Relaxed point defects in ZnN6 (P21/c)

Each is one defect in a periodic cell, named by the atoms that it adds and removes. Nearby atoms may have rearranged, and its site needn't be the most stable one. Unless it was free, the lattice is the bulk crystal's, which may come from another functional.

Mo in place of one Zn atom (MoN96Zn15, charge +4), loosely relaxed in r2SCAN+rVV10:
112
Lattice="-6.1083 0 6.7497 -7.6254 0 -6.8129 0 -16.0526 0" pbc="T T T"
Mo -7.696 -14.281 -6.029
N -7.266 -3.861 -5.858
N -7.482 -0.18 -5.81
N -7.185 -4.815 -5.229
N -7.178 -0.815 -4.785
N -5.317 -11.755 -4.61
N -7.128 -5.839 -4.561
N -5.495 -8.617 -4.517
N -9.006 -8.639 -4.447
Zn -8.859 -6.64 -4.051
N -7.686 -14.117 -3.987
Zn -5.412 -6.628 -4.002
N -6.919 -1.489 -3.905
N -10.118 -1.597 -3.707
N -4.398 -14.627 -3.317
N -7.441 -14.533 -2.902
N -8.734 -4.168 -2.728
N -5.332 -4.234 -2.731
Zn -5.434 -9.371 -2.623
Zn -8.904 -9.29 -2.491
N -10.812 -15.055 -2.324
N -4.089 -15.109 -2.317
N -7.176 -10.309 -2.307
N -10.622 -10.278 -2.203
N -3.742 -10.349 -2.235
N -5.336 -7.429 -2.145
N -8.751 -7.331 -2.144
N -8.62 -3.334 -1.954
N -5.259 -3.418 -1.931
N -7.223 -14.932 -1.833
N -10.512 -11.352 -1.636
N -3.697 -11.392 -1.605
N -7.112 -11.265 -1.547
N -10.387 -15.555 -1.309
N -3.755 -15.62 -1.273
N -12.07 -2.106 -1.348
N -8.335 -6.764 -1.154
N -1.698 -2.143 -1.232
N -10.378 -12.368 -1.116
N -1.456 -7.084 -1.109
N -11.81 -6.922 -1.13
N -4.992 -6.92 -1.097
N -5.209 -2.534 -1.084
N -8.531 -2.412 -1.145
N -3.622 -12.378 -1.021
N -7.031 -12.156 -0.83
Zn -10.262 -1.501 -0.803
Zn -3.529 -1.563 -0.739
N -11.406 -6.413 -0.185
N -7.949 -6.214 -0.221
N -1.185 -6.571 -0.122
N -4.679 -6.432 -0.105
Zn -6.893 -2.281 -0.053
N -8.938 -9.525 0.143
Zn -6.988 -14.634 0.152
N -12.447 -9.545 0.232
N -5.496 -9.642 0.302
N -2.115 -9.641 0.356
Zn -10.245 -14.865 0.564
Zn -3.734 -14.923 0.605
N -11.903 -13.717 0.886
N -9.968 -3.914 0.939
N -3.106 -3.916 0.934
N -6.838 -0.516 0.901
N -8.613 -13.908 0.999
N -5.352 -13.924 1.008
N -2.024 -13.864 1.013
N -3.468 -0.756 1.124
N -10.301 -0.724 1.074
N -12.04 -9.087 1.21
N -8.555 -9.133 1.154
N -5.24 -9.197 1.329
N -1.761 -9.149 1.338
N -11.661 -12.683 1.527
N -6.655 -3.57 1.517
N -8.562 -12.831 1.577
N -2.274 -12.807 1.622
N -9.833 -4.845 1.593
N -3.039 -4.846 1.6
N -5.355 -12.916 1.702
N -6.502 -4.654 1.89
N -8.489 -11.841 2.146
N -9.941 -1.228 2.121
N -2.964 -1.184 2.143
N -6.492 -0.62 2.066
N -2.501 -11.837 2.168
N -8.145 -8.718 2.217
N -9.753 -5.851 2.284
N -6.385 -5.759 2.336
N -2.981 -5.844 2.304
N -5.354 -11.986 2.37
N -4.976 -8.711 2.412
Zn -8.09 -6.757 2.773
Zn -4.669 -6.732 2.791
N -9.622 -1.723 3.106
N -6.144 -0.734 3.156
N -3.594 -14.59 3.515
N -7.246 -13.972 3.748
Zn -8.106 -9.532 4.08
Zn -4.755 -9.425 4.31
N -4.603 -4.189 4.336
N -7.867 -4.308 4.546
N -7.842 -7.609 4.578
N -6.83 -14.477 4.677
N -4.62 -7.457 4.681
N -6.436 -10.663 4.861
N -4.532 -3.186 4.881
N -7.808 -3.264 5.01
Zn -6.139 -1.116 5.569
N -6.367 -15.094 5.651
N -6.373 -11.519 5.686
N -6.287 -12.327 6.53

Mo in place of one Zn atom (MoN96Zn15, charge +2, atomic moments summing to 1.8 μB), loosely relaxed in r2SCAN+rVV10:
112
Lattice="-6.1083 0 6.7497 -7.6254 0 -6.8129 0 -16.0526 0" pbc="T T T"
N -7.346 -3.929 -6.053
Mo -7.677 -14.789 -5.702
N -7.473 -0.71 -5.617
N -7.231 -4.815 -5.334
N -5.815 -12.758 -5.078
N -5.552 -8.577 -4.558
N -7.148 -5.766 -4.572
N -7.084 -1.34 -4.624
N -5.666 -11.777 -4.52
N -9.061 -8.63 -4.529
N -9.462 -11.886 -4.362
Zn -8.866 -6.653 -4.138
Zn -5.443 -6.612 -4.035
N -6.709 -1.976 -3.759
N -10.056 -1.528 -3.731
N -7.646 -14.699 -3.634
N -4.374 -14.486 -3.269
Zn -5.567 -9.363 -2.682
Zn -9.027 -9.295 -2.593
N -8.75 -4.152 -2.596
N -7.336 -15.026 -2.546
N -5.188 -4.299 -2.469
N -7.303 -10.283 -2.351
N -10.831 -14.997 -2.332
N -4.005 -14.977 -2.297
N -10.745 -10.251 -2.261
N -3.869 -10.313 -2.274
N -5.436 -7.419 -2.17
N -8.829 -7.336 -2.214
N -8.603 -3.279 -1.871
N -7.236 -11.345 -1.757
N -5.146 -3.373 -1.797
N -10.664 -11.28 -1.617
N -3.78 -11.315 -1.584
N -7.052 -15.374 -1.465
N -10.373 -15.482 -1.32
N -3.603 -15.494 -1.277
N -11.854 -6.865 -1.301
N -11.948 -2.182 -1.272
N -7.149 -12.354 -1.214
N -1.57 -7.005 -1.175
N -8.4 -6.798 -1.216
N -1.671 -2.187 -1.213
N -5.022 -6.961 -1.128
N -5.141 -2.37 -1.091
N -8.477 -2.309 -1.124
N -10.555 -12.254 -1.017
N -3.66 -12.256 -0.938
Zn -10.206 -1.408 -0.767
Zn -3.441 -1.42 -0.759
N -11.44 -6.359 -0.356
N -7.998 -6.273 -0.275
N -1.173 -6.554 -0.197
N -4.635 -6.512 -0.142
Zn -6.829 -2.123 -0.064
N -9.066 -9.552 0.136
N -5.683 -9.71 0.218
N -12.528 -9.432 0.168
N -2.3 -9.604 0.312
Zn -6.946 -14.671 0.41
Zn -10.286 -14.683 0.496
Zn -3.605 -14.72 0.561
N -3.147 -3.86 0.874
N -5.283 -13.852 1.049
N -12.054 -13.779 0.978
N -8.617 -13.845 1.038
N -10.016 -3.794 0.954
N -1.857 -13.859 1.123
N -8.664 -9.112 1.12
N -10.273 -0.583 1.087
N -3.344 -0.612 1.104
N -6.787 -0.54 1.14
N -5.316 -9.212 1.187
N -12.11 -9.014 1.154
N -1.882 -9.129 1.273
N -6.63 -3.598 1.358
N -3.046 -4.795 1.531
N -9.9 -4.759 1.564
N -8.554 -12.8 1.675
N -5.212 -12.855 1.761
N -1.862 -12.847 1.841
N -6.51 -4.673 1.766
N -9.851 -1.064 2.119
N -2.88 -1.084 2.12
N -8.232 -8.66 2.158
N -4.926 -8.694 2.213
N -9.819 -5.789 2.211
N -6.415 -5.768 2.238
N -2.971 -5.792 2.23
N -8.479 -11.837 2.287
N -6.356 -0.752 2.258
N -5.107 -11.942 2.442
Zn -4.665 -6.738 2.596
Zn -8.148 -6.708 2.69
N -9.468 -1.534 3.096
N -5.934 -0.961 3.305
N -3.638 -14.543 3.516
N -7.065 -14.149 3.915
Zn -8.246 -9.441 4.037
Zn -4.856 -9.371 4.136
N -4.539 -4.081 4.136
N -7.91 -4.251 4.378
N -8.104 -7.481 4.541
N -4.675 -7.397 4.514
N -6.55 -10.326 4.584
N -4.418 -3.169 4.817
N -6.697 -14.682 4.857
N -7.827 -3.256 4.938
N -6.472 -11.205 5.421
N -6.29 -15.308 5.832
Zn -6.056 -1.292 5.788
N -6.366 -12.026 6.218

Mo in place of one Zn atom (MoN96Zn15), loosely relaxed in r2SCAN+rVV10:
112
Lattice="-6.1083 0 6.7497 -7.6254 0 -6.8129 0 -16.0526 0" pbc="T T T"
N -7.277 -4.049 -6.066
N -7.258 -0.987 -5.583
N -6.255 -14.234 -5.517
Mo -8.11 -15.055 -5.361
N -7.198 -4.926 -5.333
N -7.115 -13.352 -5.213
N -7.188 -12.152 -4.834
N -9.026 -8.638 -4.676
N -8.517 -11.756 -4.633
N -7.126 -5.87 -4.56
N -6.795 -1.594 -4.641
N -5.58 -8.669 -4.547
Zn -5.379 -6.681 -4.098
Zn -8.816 -6.731 -3.948
N -10.295 -1.685 -3.783
N -6.356 -2.155 -3.74
N -8.057 -15.167 -3.514
Zn -8.906 -10.154 -3.406
N -4.561 -14.325 -3.13
Zn -5.609 -9.328 -2.616
N -10.67 -10.507 -2.491
N -7.649 -14.841 -2.379
N -8.59 -4.266 -2.373
N -7.249 -10.376 -2.302
N -3.866 -10.245 -2.265
N -11.012 -15.071 -2.2
N -4.171 -14.787 -2.155
N -5.401 -7.388 -2.202
N -8.731 -7.498 -2.143
N -4.938 -4.183 -1.975
N -11.953 -3.254 -1.932
N -8.529 -3.273 -1.804
N -10.744 -11.452 -1.718
N -7.19 -11.313 -1.525
N -3.797 -11.217 -1.541
N -4.931 -3.143 -1.498
N -7.214 -15.396 -1.358
N -11.738 -6.986 -1.266
N -11.878 -2.241 -1.253
N -10.517 -15.496 -1.175
N -4.899 -6.956 -1.184
N -8.477 -2.204 -1.21
N -1.593 -2.166 -1.174
N -3.757 -15.258 -1.112
N -8.346 -7.042 -1.112
N -10.814 -12.329 -0.98
N -4.953 -2.02 -0.998
N -3.719 -12.136 -0.855
N -7.132 -12.176 -0.772
Zn -6.78 -1.266 -0.77
Zn -3.193 -1.098 -0.744
N -1.081 -6.311 -0.55
Zn -10.198 -1.412 -0.617
N -11.373 -6.511 -0.285
N -4.435 -6.546 -0.218
N -7.957 -6.631 -0.094
N -2.317 -9.195 0.028
N -9.18 -9.914 0.193
N -12.439 -9.601 0.164
N -5.687 -9.562 0.161
Zn -7.08 -14.497 0.416
Zn -3.609 -14.198 0.545
Zn -10.527 -14.619 0.649
N -3.006 -3.898 0.926
N -1.865 -8.919 1.047
N -9.997 -3.692 1.018
N -6.46 -3.73 1.024
N -8.807 -13.781 1.119
N -8.758 -9.35 1.1
N -5.259 -9.122 1.136
N -6.821 -0.416 1.073
N -2.467 -0.266 1.134
N -5.409 -13.737 1.175
N -12.076 -9.151 1.159
N -10.182 -0.544 1.194
N -1.954 -13.619 1.33
N -2.912 -4.841 1.57
N -9.913 -4.692 1.578
N -6.358 -4.729 1.58
N -1.948 -12.403 1.746
N -8.699 -12.825 1.874
N -5.369 -12.756 1.905
N -8.306 -8.757 2.059
N -2.585 -1 2.116
N -6.352 -0.81 2.119
N -4.806 -8.657 2.155
Zn -8.073 -6.762 2.194
N -6.309 -5.79 2.182
N -9.819 -5.745 2.183
N -9.702 -0.898 2.246
N -2.859 -5.854 2.252
N -8.564 -11.942 2.591
N -5.287 -11.846 2.595
Zn -4.618 -6.676 2.665
N -5.916 -1.181 3.119
N -9.257 -1.207 3.261
N -3.846 -14.664 3.639
N -7.201 -14.422 3.966
Zn -4.721 -9.437 4.035
Zn -8.261 -9.293 4.005
N -7.897 -3.936 4.012
N -4.422 -4.199 4.24
N -8.096 -7.316 4.261
N -6.529 -10.112 4.529
N -4.501 -7.485 4.514
N -7.796 -3.084 4.77
N -6.853 -14.892 4.953
N -6.542 -11.142 5.187
N -7.624 -6.798 5.251
N -6.538 -12.105 5.808
N -6.479 -15.424 5.985
Zn -5.957 -1.376 6.009

Mo in place of one Zn atom (MoN96Zn15, charge -2), loosely relaxed in r2SCAN+rVV10:
112
Lattice="-6.1083 0 6.7497 -7.6254 0 -6.8129 0 -16.0526 0" pbc="T T T"
N -7.241 -4.112 -6.117
N -7.435 -1.084 -5.551
N -6.181 -14.297 -5.382
N -7.175 -4.969 -5.361
Mo -8.231 -15.086 -5.334
N -7.126 -13.478 -5.189
N -7.199 -12.24 -4.869
N -8.52 -11.782 -4.724
N -6.859 -1.648 -4.653
N -5.577 -8.671 -4.555
N -9.031 -8.629 -4.636
N -7.111 -5.899 -4.568
Zn -5.364 -6.686 -4.084
Zn -8.794 -6.726 -3.908
N -6.335 -2.186 -3.779
N -10.253 -1.681 -3.697
N -8.159 -15.115 -3.483
Zn -8.896 -10.282 -3.506
N -4.519 -14.115 -2.959
Zn -5.623 -9.354 -2.642
N -10.658 -10.511 -2.52
N -8.573 -4.255 -2.432
N -7.889 -14.714 -2.349
N -7.283 -10.347 -2.306
N -3.868 -10.195 -2.271
N -11.054 -15.025 -2.224
N -5.419 -7.395 -2.196
N -8.751 -7.393 -2.078
N -4.154 -14.699 -2.043
N -4.971 -4.236 -2.025
N -11.908 -3.236 -1.867
N -8.501 -3.273 -1.836
N -10.717 -11.448 -1.733
N -7.232 -11.245 -1.477
N -3.824 -11.14 -1.497
N -4.933 -3.192 -1.548
N -7.255 -15.34 -1.368
N -11.717 -7.041 -1.25
N -10.566 -15.452 -1.202
N -4.901 -6.965 -1.187
N -11.824 -2.223 -1.197
N -8.412 -2.229 -1.218
N -1.554 -2.147 -1.195
N -8.333 -6.94 -1.063
N -4.932 -2.077 -1.051
N -3.756 -15.276 -1.047
N -10.759 -12.312 -0.98
Zn -6.694 -1.093 -1.025
N -3.783 -12.019 -0.762
Zn -3.196 -1.11 -0.756
N -7.19 -12.058 -0.672
Zn -10.086 -1.297 -0.718
N -1.059 -6.364 -0.537
N -11.351 -6.576 -0.264
N -4.422 -6.559 -0.226
N -7.917 -6.536 -0.051
N -5.718 -9.503 0.144
N -2.328 -9.156 0.062
N -9.238 -9.829 0.166
N -12.457 -9.611 0.168
Zn -7.148 -14.56 0.372
Zn -10.571 -14.564 0.636
Zn -3.658 -14.426 0.762
N -2.951 -3.904 0.936
N -6.382 -3.763 1.031
N -9.955 -3.719 1.034
N -6.721 -0.483 1.022
N -8.775 -9.302 1.075
N -5.271 -9.089 1.12
N -1.872 -8.887 1.081
N -10.133 -0.527 1.14
N -8.83 -13.774 1.164
N -5.475 -13.76 1.19
N -12.086 -9.158 1.157
N -2.665 -0.342 1.154
N -2.006 -13.628 1.318
N -2.881 -4.849 1.58
N -9.884 -4.716 1.598
N -6.301 -4.749 1.61
N -1.999 -12.41 1.722
N -8.706 -12.802 1.884
N -5.412 -12.747 1.86
N -8.28 -8.746 2.035
N -4.801 -8.648 2.143
N -6.267 -0.878 2.066
Zn -8.04 -6.755 2.222
N -9.798 -5.772 2.205
N -6.273 -5.802 2.233
N -2.667 -1.031 2.17
N -9.686 -0.883 2.202
N -2.839 -5.866 2.258
N -5.319 -11.793 2.494
N -8.548 -11.892 2.568
Zn -4.586 -6.683 2.7
N -5.841 -1.26 3.075
N -9.273 -1.199 3.231
N -3.904 -14.598 3.631
N -7.262 -14.483 3.925
Zn -4.715 -9.495 3.983
Zn -8.247 -9.346 3.961
N -7.867 -3.938 4.02
N -8.074 -7.351 4.267
N -4.381 -4.192 4.316
N -6.519 -10.116 4.534
N -4.479 -7.528 4.525
N -7.762 -3.071 4.764
N -6.846 -14.938 4.898
N -6.527 -11.178 5.15
N -7.603 -6.841 5.259
N -6.512 -12.162 5.733
N -6.398 -15.408 5.926
Zn -5.908 -1.299 6.008

Mo in place of one Zn atom (MoN96Zn15, charge -1, atomic moments summing to 0.9 μB), loosely relaxed in r2SCAN+rVV10:
112
Lattice="-6.1083 0 6.7497 -7.6254 0 -6.8129 0 -16.0526 0" pbc="T T T"
N -7.267 -4.075 -6.084
N -7.315 -1.045 -5.569
N -6.236 -14.234 -5.513
Mo -8.165 -15.063 -5.363
N -7.192 -4.94 -5.338
N -7.119 -13.395 -5.18
N -7.191 -12.183 -4.82
N -8.53 -11.776 -4.635
N -9.029 -8.635 -4.65
N -7.12 -5.878 -4.555
N -6.809 -1.634 -4.643
N -5.577 -8.665 -4.544
Zn -5.371 -6.679 -4.087
Zn -8.805 -6.728 -3.925
N -6.338 -2.185 -3.748
N -10.275 -1.687 -3.718
N -8.111 -15.157 -3.497
Zn -8.901 -10.219 -3.439
N -4.541 -14.335 -3.11
Zn -5.618 -9.333 -2.621
N -10.669 -10.491 -2.494
N -7.779 -14.77 -2.364
N -8.565 -4.256 -2.38
N -7.267 -10.343 -2.287
N -3.871 -10.218 -2.266
N -11.042 -15.049 -2.224
N -5.414 -7.385 -2.192
N -4.154 -14.81 -2.14
N -8.753 -7.432 -2.104
N -4.945 -4.206 -1.983
N -11.933 -3.254 -1.912
N -8.499 -3.261 -1.811
N -10.734 -11.443 -1.727
N -3.813 -11.202 -1.553
N -7.211 -11.274 -1.5
N -4.921 -3.164 -1.508
N -7.2 -15.346 -1.378
N -10.54 -15.475 -1.204
N -11.737 -6.995 -1.25
N -4.905 -6.958 -1.177
N -11.849 -2.245 -1.232
N -8.432 -2.197 -1.218
N -1.57 -2.169 -1.183
N -3.743 -15.286 -1.099
N -8.349 -6.983 -1.079
N -10.789 -12.322 -0.993
N -4.929 -2.043 -1.012
N -3.752 -12.129 -0.878
Zn -6.723 -1.15 -0.913
N -7.162 -12.124 -0.733
Zn -10.146 -1.349 -0.683
Zn -3.178 -1.115 -0.7
N -1.084 -6.323 -0.539
N -11.37 -6.521 -0.268
N -4.434 -6.553 -0.211
N -7.945 -6.582 -0.063
N -2.324 -9.179 0.052
N -9.2 -9.893 0.199
N -12.439 -9.6 0.17
N -5.687 -9.552 0.172
Zn -7.108 -14.519 0.383
Zn -10.554 -14.597 0.634
Zn -3.62 -14.219 0.557
N -2.987 -3.895 0.94
N -9.974 -3.706 1.016
N -6.421 -3.746 1.035
N -6.773 -0.44 1.039
N -8.82 -13.78 1.127
N -8.762 -9.336 1.104
N -5.257 -9.115 1.146
N -1.869 -8.904 1.071
N -5.433 -13.726 1.152
N -12.076 -9.15 1.164
N -10.16 -0.539 1.153
N -2.535 -0.317 1.161
N -1.98 -13.596 1.292
N -2.901 -4.84 1.584
N -9.9 -4.7 1.586
N -6.331 -4.74 1.601
N -1.978 -12.393 1.743
N -8.712 -12.825 1.877
N -5.39 -12.76 1.897
N -8.294 -8.751 2.06
N -6.313 -0.841 2.081
N -4.801 -8.652 2.165
Zn -8.063 -6.755 2.206
N -9.811 -5.75 2.2
N -6.294 -5.799 2.212
N -2.615 -1.028 2.158
N -9.688 -0.905 2.204
N -2.85 -5.855 2.263
N -8.576 -11.935 2.589
N -5.308 -11.859 2.601
Zn -4.603 -6.676 2.687
N -5.883 -1.222 3.085
N -9.254 -1.228 3.221
N -3.889 -14.634 3.625
N -7.231 -14.448 3.931
Zn -4.724 -9.453 4.033
Zn -8.258 -9.308 4.001
N -7.888 -3.938 4.007
N -8.101 -7.323 4.271
N -4.41 -4.201 4.261
N -6.53 -10.105 4.54
N -4.501 -7.492 4.53
N -7.782 -3.085 4.763
N -6.861 -14.924 4.91
N -6.537 -11.151 5.178
N -7.628 -6.807 5.26
N -6.523 -12.124 5.781
N -6.461 -15.438 5.939
Zn -5.927 -1.345 5.998

Mo in place of one Zn atom (MoN96Zn15, charge +1, atomic moments summing to 2.7 μB), loosely relaxed in r2SCAN+rVV10:
112
Lattice="-6.1083 0 6.7497 -7.6254 0 -6.8129 0 -16.0526 0" pbc="T T T"
N -7.323 -4.028 -6.15
Mo -8.125 -15.173 -5.587
N -7.037 -0.929 -5.62
N -7.222 -4.877 -5.387
N -6.171 -12.947 -5.054
N -6.649 -1.58 -4.671
N -9.1 -8.631 -4.58
N -5.608 -8.594 -4.602
N -7.146 -5.795 -4.584
N -6.058 -11.929 -4.538
N -9.177 -11.692 -4.283
Zn -8.863 -6.668 -4.118
Zn -5.43 -6.628 -4.08
N -6.263 -2.196 -3.782
N -10.222 -1.664 -3.673
N -8.029 -15.162 -3.456
N -4.537 -14.668 -3.248
Zn -9.122 -9.375 -2.677
Zn -5.707 -9.346 -2.745
N -8.581 -4.225 -2.477
N -7.552 -15.308 -2.404
N -10.954 -15.023 -2.26
N -10.844 -10.264 -2.272
N -7.377 -10.261 -2.279
N -3.958 -10.239 -2.307
N -4.086 -14.997 -2.246
N -8.853 -7.416 -2.236
N -5.472 -7.421 -2.207
N -4.847 -4.228 -1.973
N -11.919 -3.267 -2.02
N -8.455 -3.264 -1.869
N -7.323 -11.367 -1.773
N -3.857 -11.244 -1.657
N -10.82 -11.262 -1.568
N -4.839 -3.195 -1.487
N -7.086 -15.512 -1.327
N -7.266 -12.415 -1.307
N -11.847 -6.865 -1.311
N -11.8 -2.322 -1.256
N -10.493 -15.507 -1.244
N -3.611 -15.317 -1.168
N -5.011 -7.015 -1.161
N -8.433 -6.914 -1.216
N -1.597 -6.929 -1.229
N -8.366 -2.216 -1.24
N -1.523 -2.203 -1.184
N -3.728 -12.205 -1.038
N -4.864 -2.076 -0.973
N -10.783 -12.197 -0.905
Zn -10.122 -1.414 -0.765
Zn -3.119 -1.162 -0.635
Zn -6.691 -1.502 -0.499
N -11.414 -6.395 -0.355
N -1.157 -6.52 -0.25
N -8.037 -6.429 -0.252
N -4.578 -6.62 -0.174
N -9.171 -9.557 0.145
N -12.632 -9.426 0.135
Zn -3.621 -13.882 0.183
N -5.724 -9.734 0.245
N -2.381 -9.545 0.252
Zn -7.075 -14.597 0.524
Zn -10.564 -14.755 0.623
N -9.948 -3.757 0.912
N -3.05 -3.821 0.913
N -8.825 -13.832 1.042
N -5.402 -13.648 1.028
N -6.524 -3.697 1.012
N -12.367 -14.035 1.135
N -8.764 -9.081 1.108
N -12.192 -9.023 1.116
N -10.069 -0.627 1.092
N -2.35 -0.411 1.14
N -1.951 -13.586 1.168
N -5.34 -9.207 1.195
N -1.942 -9.096 1.216
N -6.736 -0.456 1.179
N -2.984 -4.781 1.536
N -9.897 -4.71 1.546
N -6.448 -4.698 1.571
N -8.764 -12.81 1.713
N -5.363 -12.765 1.88
N -1.766 -12.597 1.862
N -8.33 -8.583 2.125
N -9.6 -1.04 2.129
N -4.929 -8.662 2.195
N -6.392 -5.756 2.167
N -2.94 -5.804 2.2
N -9.848 -5.727 2.22
N -2.483 -1.066 2.168
N -6.248 -0.82 2.231
N -8.692 -11.858 2.349
Zn -4.677 -6.679 2.578
Zn -8.121 -6.609 2.615
N -5.274 -11.949 2.678
N -9.161 -1.418 3.123
N -5.793 -1.168 3.226
N -3.747 -14.561 3.587
N -7.115 -14.414 3.908
Zn -8.333 -9.313 3.993
Zn -4.916 -9.329 4.12
N -4.446 -4.144 4.073
N -7.858 -4.142 4.227
N -6.658 -10.175 4.532
N -8.182 -7.364 4.492
N -4.684 -7.361 4.497
N -6.775 -14.928 4.878
N -7.739 -3.206 4.878
N -6.587 -11.147 5.269
N -6.399 -15.506 5.882
N -6.479 -12.052 5.964
Zn -5.871 -1.454 6.003

Mo in place of one Zn atom (MoN96Zn15, charge +3, atomic moments summing to 0.9 μB), loosely relaxed in r2SCAN+rVV10:
112
Lattice="-6.1083 0 6.7497 -7.6254 0 -6.8129 0 -16.0526 0" pbc="T T T"
Mo -7.712 -14.622 -5.856
N -7.383 -3.574 -5.494
N -7.453 -0.515 -5.535
N -7.249 -4.645 -5.077
N -5.548 -11.768 -4.672
N -8.992 -8.643 -4.553
N -7.146 -5.734 -4.599
N -5.588 -8.569 -4.526
N -7.05 -0.924 -4.417
Zn -8.873 -6.685 -4.116
Zn -5.413 -6.623 -4.035
N -7.675 -14.358 -3.78
N -10.045 -1.558 -3.693
N -6.662 -1.386 -3.457
N -4.428 -14.606 -3.27
N -5.312 -4.102 -2.789
N -7.427 -14.717 -2.674
Zn -8.992 -9.326 -2.611
Zn -5.541 -9.337 -2.62
N -8.726 -4.188 -2.631
N -7.268 -10.313 -2.357
N -10.85 -15.087 -2.314
N -4.056 -15.079 -2.287
N -10.716 -10.263 -2.273
N -3.85 -10.323 -2.265
N -8.796 -7.366 -2.216
N -5.42 -7.375 -2.163
N -5.181 -3.326 -1.956
N -8.58 -3.32 -1.9
N -10.637 -11.313 -1.662
N -7.186 -15.081 -1.598
N -7.201 -11.266 -1.594
N -3.765 -11.344 -1.605
N -10.431 -15.599 -1.299
N -3.651 -15.579 -1.26
N -11.871 -6.876 -1.262
N -1.524 -6.956 -1.189
N -8.378 -6.828 -1.212
N -11.968 -2.366 -1.158
N -10.538 -12.308 -1.095
N -5 -6.877 -1.138
N -5.089 -2.482 -1.076
N -8.46 -2.362 -1.139
N -1.594 -2.284 -1.114
N -3.645 -12.309 -0.992
N -7.112 -12.163 -0.885
Zn -10.226 -1.523 -0.751
Zn -3.392 -1.506 -0.747
N -11.482 -6.343 -0.32
N -7.985 -6.304 -0.266
N -4.614 -6.4 -0.166
N -1.141 -6.437 -0.237
Zn -6.804 -2.22 -0.058
N -9.047 -9.588 0.171
N -5.656 -9.6 0.188
N -12.482 -9.468 0.186
N -2.289 -9.554 0.284
Zn -6.982 -14.696 0.385
Zn -10.262 -14.827 0.514
Zn -3.688 -14.843 0.599
N -12.015 -13.807 0.903
N -3.09 -3.865 0.928
N -9.965 -3.85 0.918
N -8.651 -13.9 1.031
N -5.315 -13.892 1.047
N -6.75 -0.553 1.001
N -1.944 -13.896 1.102
N -10.285 -0.7 1.112
N -3.309 -0.689 1.11
N -8.643 -9.162 1.159
N -5.3 -9.164 1.19
N -1.845 -9.104 1.245
N -12.101 -9.024 1.178
N -6.628 -3.636 1.377
N -11.846 -12.742 1.526
N -9.858 -4.807 1.54
N -3.012 -4.816 1.563
N -8.597 -12.863 1.68
N -5.257 -12.868 1.718
N -2.027 -12.827 1.735
N -6.5 -4.712 1.776
N -9.818 -1.148 2.143
N -2.86 -1.134 2.146
N -6.298 -0.74 2.131
N -8.206 -8.714 2.199
N -4.924 -8.7 2.247
N -9.793 -5.829 2.2
N -6.399 -5.806 2.246
N -2.958 -5.829 2.239
N -8.517 -11.906 2.301
N -2.088 -11.835 2.282
N -5.184 -11.925 2.362
Zn -4.65 -6.743 2.649
Zn -8.126 -6.758 2.675
N -9.402 -1.585 3.12
N -5.871 -0.924 3.176
N -3.618 -14.6 3.532
N -7.106 -14.281 3.75
N -4.569 -3.924 3.881
Zn -8.209 -9.46 4.101
Zn -4.85 -9.409 4.167
N -7.958 -4.19 4.241
N -8.041 -7.492 4.551
N -4.667 -7.429 4.554
N -6.525 -10.423 4.675
N -4.451 -3.176 4.737
N -6.767 -14.629 4.786
N -7.808 -3.282 4.92
N -6.459 -11.266 5.54
N -6.39 -15.102 5.848
N -6.371 -12.055 6.379
Zn -6.031 -2.114 6.653
